Relaxed crystal structures

Sc3TiPd4Sb4 (P-43m), relaxed in r2SCAN:
{"group": "P-43m", "cell": {"a": 6.314}, "sites": [["Ti", "1a", 0, 0, 0], ["Sc", "3c", 0, 0.5, 0.5], ["Sb", "1b", 0.5, 0.5, 0.5], ["Sb", "3d", 0.5, 0, 0], ["Pd", "4e", 0.2476, 0.2476, 0.2476]]}

FePd2Al3 (P-3m1), relaxed in LDA:
{"group": "P-3m1", "cell": {"a": 4.166, "c": 5.124}, "sites": [["Fe", "1a", 0, 0, 0], ["Al", "1b", 0, 0, 0.5], ["Al", "2d", "1/3", "2/3", 0.1536], ["Pd", "2d", "1/3", "2/3", 0.6707]]}

VPdAs (P-62m), relaxed in LDA:
{"group": "P-62m", "cell": {"a": 6.345, "c": 3.703}, "sites": [["V", "3g", 0.5965, 0, 0.5], ["Pd", "3f", 0.2623, 0, 0], ["As", "2c", "1/3", "2/3", 0], ["As", "1b", 0, 0, 0.5]]}

FePd2Be3 (P4/mmm), relaxed in LDA:
{"group": "P4/mmm", "cell": {"a": 2.708, "c": 8.1}, "sites": [["Fe", "1a", 0, 0, 0], ["Be", "2h", 0.5, 0.5, 0.1415], ["Pd", "2g", 0, 0, 0.3272], ["Be", "1d", 0.5, 0.5, 0.5]]}

FePd2Be3 (P4/mmm), relaxed in r2SCAN:
{"group": "P4/mmm", "cell": {"a": 2.731, "c": 8.569}, "sites": [["Fe", "1a", 0, 0, 0], ["Be", "2h", 0.5, 0.5, 0.16], ["Pd", "2g", 0, 0, 0.3313], ["Be", "1d", 0.5, 0.5, 0.5]]}

FePd2Be3 (P4/mmm), relaxed in r2SCAN:
{"group": "P4/mmm", "cell": {"a": 2.732, "c": 8.386}, "sites": [["Fe", "1a", 0, 0, 0], ["Be", "2h", 0.5, 0.5, 0.1507], ["Pd", "2g", 0, 0, 0.3296], ["Be", "1d", 0.5, 0.5, 0.5]]}
